Relaxed structures from a DFT study of SiCl4 adsorbed on Cu(111)

They can include metastable forms and reference structures, such as a clean host or a free molecule. Learned potentials proposed many of the starting structures, and made any amorphous part.

A slab (Cl4Cu64Si), relaxed in rev-vdW-DF2 with the first 32 atoms held:
69
Lattice="10.2041 0 0 -5.102 8.837 0 0 0 25" pbc="T T F"
Cu 1.276 0.736 6
Cu 3.826 0.736 6
Cu 6.378 0.736 6
Cu 8.929 0.736 6
Cu 0 2.946 6
Cu 2.551 2.946 6
Cu 5.102 2.946 6
Cu 7.653 2.946 6
Cu -1.276 5.155 6
Cu 1.275 5.155 6
Cu 3.826 5.155 6
Cu 6.378 5.155 6
Cu -2.551 7.364 6
Cu 0 7.364 6
Cu 2.551 7.364 6
Cu 5.102 7.364 6
Cu 0 0 8.083
Cu 2.551 0 8.083
Cu 5.102 0 8.083
Cu 7.653 0 8.083
Cu -1.276 2.209 8.083
Cu 1.275 2.209 8.083
Cu 3.826 2.209 8.083
Cu 6.378 2.209 8.083
Cu -2.551 4.418 8.083
Cu 0 4.418 8.083
Cu 2.551 4.418 8.083
Cu 5.102 4.418 8.083
Cu -3.827 6.628 8.083
Cu -1.276 6.628 8.083
Cu 1.276 6.628 8.083
Cu 3.826 6.628 8.083
Cu -0.034 1.493 10.149
Cu 2.517 1.492 10.146
Cu 5.067 1.492 10.146
Cu 7.618 1.493 10.148
Cu 1.241 3.701 10.148
Cu 3.792 3.701 10.149
Cu 6.344 3.701 10.148
Cu -2.585 5.911 10.148
Cu -0.036 5.911 10.148
Cu -3.861 8.12 10.149
Cu -1.31 8.121 10.146
Cu 1.241 8.12 10.148
Cu -1.31 3.702 10.15
Cu 2.516 5.911 10.152
Cu 5.068 5.911 10.152
Cu 3.792 8.12 10.152
Cu 1.235 0.762 12.206
Cu 3.785 0.76 12.211
Cu 6.334 0.764 12.205
Cu 8.886 0.765 12.205
Cu -0.043 2.97 12.213
Cu 2.507 2.966 12.205
Cu 5.062 2.967 12.206
Cu 7.611 2.97 12.213
Cu -1.318 5.179 12.212
Cu 1.229 5.177 12.204
Cu 3.784 5.176 12.209
Cu 6.339 5.177 12.205
Cu -2.59 7.388 12.206
Cu -0.046 7.388 12.205
Cu 2.505 7.39 12.209
Cu 5.062 7.389 12.211
Cl 3.686 4.715 15.503
Cl 2.067 7.621 15.489
Cl 5.394 7.571 15.509
Si 3.712 6.637 16.185
Cl 3.699 6.639 18.219

A slab (Cl4Cu64Si), relaxed in rev-vdW-DF2 with the first 32 atoms held:
69
Lattice="10.2041 0 0 -5.102 8.837 0 0 0 25" pbc="T T F"
Cu 1.276 0.736 6
Cu 3.826 0.736 6
Cu 6.378 0.736 6
Cu 8.929 0.736 6
Cu 0 2.946 6
Cu 2.551 2.946 6
Cu 5.102 2.946 6
Cu 7.653 2.946 6
Cu -1.276 5.155 6
Cu 1.275 5.155 6
Cu 3.826 5.155 6
Cu 6.378 5.155 6
Cu -2.551 7.364 6
Cu 0 7.364 6
Cu 2.551 7.364 6
Cu 5.102 7.364 6
Cu 0 0 8.083
Cu 2.551 0 8.083
Cu 5.102 0 8.083
Cu 7.653 0 8.083
Cu -1.276 2.209 8.083
Cu 1.275 2.209 8.083
Cu 3.826 2.209 8.083
Cu 6.378 2.209 8.083
Cu -2.551 4.418 8.083
Cu 0 4.418 8.083
Cu 2.551 4.418 8.083
Cu 5.102 4.418 8.083
Cu -3.827 6.628 8.083
Cu -1.276 6.628 8.083
Cu 1.276 6.628 8.083
Cu 3.826 6.628 8.083
Cu -0.034 1.492 10.149
Cu 5.068 1.492 10.149
Cu 7.619 1.494 10.146
Cu -1.31 3.702 10.148
Cu 1.242 3.702 10.149
Cu 3.792 3.702 10.149
Cu 6.345 3.702 10.148
Cu -2.585 5.91 10.148
Cu -0.035 5.91 10.146
Cu 2.517 5.911 10.149
Cu 5.069 5.91 10.147
Cu -3.861 8.12 10.149
Cu -1.309 8.12 10.149
Cu 1.242 8.12 10.148
Cu 3.792 8.12 10.149
Cu 2.517 1.492 10.155
Cu 1.232 0.759 12.21
Cu 3.788 0.759 12.21
Cu 6.34 0.76 12.205
Cu 8.884 0.76 12.206
Cu -0.045 2.971 12.205
Cu 2.509 2.973 12.21
Cu 5.064 2.971 12.205
Cu 7.612 2.97 12.211
Cu -1.317 5.179 12.211
Cu 1.233 5.182 12.206
Cu 3.787 5.182 12.206
Cu 6.337 5.179 12.211
Cu -2.592 7.384 12.205
Cu -0.039 7.385 12.206
Cu 2.51 7.388 12.213
Cu 5.059 7.386 12.206
Cl 0.865 0.533 15.506
Cl 4.193 0.573 15.503
Cl 2.497 3.435 15.505
Si 2.519 1.514 16.188
Cl 2.521 1.514 18.222

A slab (Cl4Cu64Si), relaxed in rev-vdW-DF2 with the first 32 atoms held:
69
Lattice="10.2041 0 0 -5.102 8.837 0 0 0 25" pbc="T T F"
Cu 1.276 0.736 6
Cu 3.826 0.736 6
Cu 6.378 0.736 6
Cu 8.929 0.736 6
Cu 0 2.946 6
Cu 2.551 2.946 6
Cu 5.102 2.946 6
Cu 7.653 2.946 6
Cu -1.276 5.155 6
Cu 1.275 5.155 6
Cu 3.826 5.155 6
Cu 6.378 5.155 6
Cu -2.551 7.364 6
Cu 0 7.364 6
Cu 2.551 7.364 6
Cu 5.102 7.364 6
Cu 0 0 8.083
Cu 2.551 0 8.083
Cu 5.102 0 8.083
Cu 7.653 0 8.083
Cu -1.276 2.209 8.083
Cu 1.275 2.209 8.083
Cu 3.826 2.209 8.083
Cu 6.378 2.209 8.083
Cu -2.551 4.418 8.083
Cu 0 4.418 8.083
Cu 2.551 4.418 8.083
Cu 5.102 4.418 8.083
Cu -3.827 6.628 8.083
Cu -1.276 6.628 8.083
Cu 1.276 6.628 8.083
Cu 3.826 6.628 8.083
Cu -0.034 1.492 10.149
Cu 2.517 1.494 10.146
Cu 5.068 1.492 10.149
Cu -1.31 3.702 10.15
Cu 1.243 3.702 10.148
Cu 3.792 3.702 10.148
Cu 6.344 3.701 10.149
Cu -2.585 5.911 10.149
Cu -0.033 5.91 10.147
Cu 2.517 5.909 10.148
Cu 5.067 5.91 10.146
Cu -3.86 8.12 10.148
Cu -1.31 8.12 10.149
Cu 1.241 8.12 10.149
Cu 3.793 8.12 10.149
Cu 7.619 1.492 10.155
Cu 1.238 0.759 12.205
Cu 3.782 0.759 12.206
Cu 6.334 0.758 12.209
Cu 8.891 0.758 12.209
Cu -0.038 2.97 12.205
Cu 2.51 2.969 12.211
Cu 5.058 2.97 12.205
Cu 7.612 2.971 12.211
Cu -1.316 5.181 12.207
Cu 1.235 5.178 12.211
Cu 3.786 5.178 12.211
Cu 6.335 5.181 12.206
Cu -2.592 7.388 12.213
Cu -0.044 7.385 12.205
Cu 2.51 7.383 12.204
Cu 5.063 7.384 12.205
Cl 5.976 0.447 15.506
Cl 9.305 0.489 15.505
Cl 7.604 3.349 15.511
Si 7.629 1.427 16.191
Cl 7.629 1.423 18.225

A slab (Cl4Cu64Si), relaxed in rev-vdW-DF2 with the first 32 atoms held:
69
Lattice="10.2041 0 0 -5.102 8.837 0 0 0 25" pbc="T T F"
Cu 1.276 0.736 6
Cu 3.826 0.736 6
Cu 6.378 0.736 6
Cu 8.929 0.736 6
Cu 0 2.946 6
Cu 2.551 2.946 6
Cu 5.102 2.946 6
Cu 7.653 2.946 6
Cu -1.276 5.155 6
Cu 1.275 5.155 6
Cu 3.826 5.155 6
Cu 6.378 5.155 6
Cu -2.551 7.364 6
Cu 0 7.364 6
Cu 2.551 7.364 6
Cu 5.102 7.364 6
Cu 0 0 8.083
Cu 2.551 0 8.083
Cu 5.102 0 8.083
Cu 7.653 0 8.083
Cu -1.276 2.209 8.083
Cu 1.275 2.209 8.083
Cu 3.826 2.209 8.083
Cu 6.378 2.209 8.083
Cu -2.551 4.418 8.083
Cu 0 4.418 8.083
Cu 2.551 4.418 8.083
Cu 5.102 4.418 8.083
Cu -3.827 6.628 8.083
Cu -1.276 6.628 8.083
Cu 1.276 6.628 8.083
Cu 3.826 6.628 8.083
Cu -0.033 1.493 10.148
Cu 2.516 1.493 10.148
Cu 5.068 1.493 10.149
Cu 7.619 1.493 10.149
Cu -1.308 3.701 10.147
Cu 1.242 3.7 10.148
Cu 3.791 3.701 10.146
Cu 6.343 3.702 10.149
Cu -2.585 5.911 10.149
Cu -0.035 5.911 10.149
Cu 2.517 5.911 10.149
Cu 5.068 5.911 10.148
Cu -3.861 8.122 10.146
Cu -1.31 8.12 10.149
Cu 3.793 8.12 10.149
Cu 1.241 8.12 10.155
Cu 1.234 0.76 12.211
Cu 3.782 0.762 12.205
Cu 6.336 0.763 12.21
Cu 8.891 0.762 12.205
Cu -0.041 2.969 12.211
Cu 2.51 2.97 12.211
Cu 5.059 2.973 12.206
Cu 7.613 2.973 12.206
Cu -1.319 5.176 12.206
Cu 1.234 5.175 12.205
Cu 3.787 5.176 12.206
Cu 6.336 5.179 12.213
Cu -2.596 7.388 12.206
Cu -0.044 7.387 12.21
Cu 2.512 7.386 12.21
Cu 5.064 7.388 12.206
Cl 6.314 1.215 15.506
Cl -0.436 7.16 15.505
Cl 2.892 7.179 15.509
Si 1.222 8.13 16.19
Cl 1.219 8.131 18.224

A slab (Cl4Cu64Si), relaxed in rev-vdW-DF2 with the first 32 atoms held:
69
Lattice="10.2041 0 0 -5.102 8.837 0 0 0 25" pbc="T T F"
Cu 1.276 0.736 6
Cu 3.826 0.736 6
Cu 6.378 0.736 6
Cu 8.929 0.736 6
Cu 0 2.946 6
Cu 2.551 2.946 6
Cu 5.102 2.946 6
Cu 7.653 2.946 6
Cu -1.276 5.155 6
Cu 1.275 5.155 6
Cu 3.826 5.155 6
Cu 6.378 5.155 6
Cu -2.551 7.364 6
Cu 0 7.364 6
Cu 2.551 7.364 6
Cu 5.102 7.364 6
Cu 0 0 8.083
Cu 2.551 0 8.083
Cu 5.102 0 8.083
Cu 7.653 0 8.083
Cu -1.276 2.209 8.083
Cu 1.275 2.209 8.083
Cu 3.826 2.209 8.083
Cu 6.378 2.209 8.083
Cu -2.551 4.418 8.083
Cu 0 4.418 8.083
Cu 2.551 4.418 8.083
Cu 5.102 4.418 8.083
Cu -3.827 6.628 8.083
Cu -1.276 6.628 8.083
Cu 1.276 6.628 8.083
Cu 3.826 6.628 8.083
Cu -0.034 1.492 10.149
Cu 5.068 1.493 10.149
Cu 7.619 1.493 10.146
Cu -1.31 3.701 10.146
Cu 1.241 3.702 10.148
Cu 3.793 3.702 10.149
Cu 6.345 3.701 10.146
Cu -2.585 5.91 10.149
Cu -0.033 5.91 10.148
Cu 5.068 5.91 10.149
Cu 1.243 8.12 10.148
Cu 3.792 8.12 10.148
Cu 2.517 1.492 10.152
Cu 2.517 5.911 10.15
Cu -3.861 8.12 10.152
Cu -1.31 8.12 10.152
Cu 1.231 0.762 12.21
Cu 3.788 0.761 12.21
Cu 6.34 0.76 12.206
Cu 8.884 0.76 12.205
Cu -0.043 2.973 12.205
Cu 2.509 2.974 12.205
Cu 5.062 2.972 12.206
Cu 7.612 2.969 12.211
Cu -1.315 5.176 12.206
Cu 1.234 5.179 12.212
Cu 3.785 5.179 12.213
Cu 6.335 5.176 12.206
Cu -2.592 7.385 12.21
Cu -0.038 7.386 12.205
Cu 2.51 7.388 12.212
Cu 5.057 7.386 12.205
Cl 0.861 0.989 15.507
Cl 4.189 0.969 15.508
Cl -2.595 6.933 15.499
Si 2.519 0.016 16.189
Cl 2.519 0.01 18.223
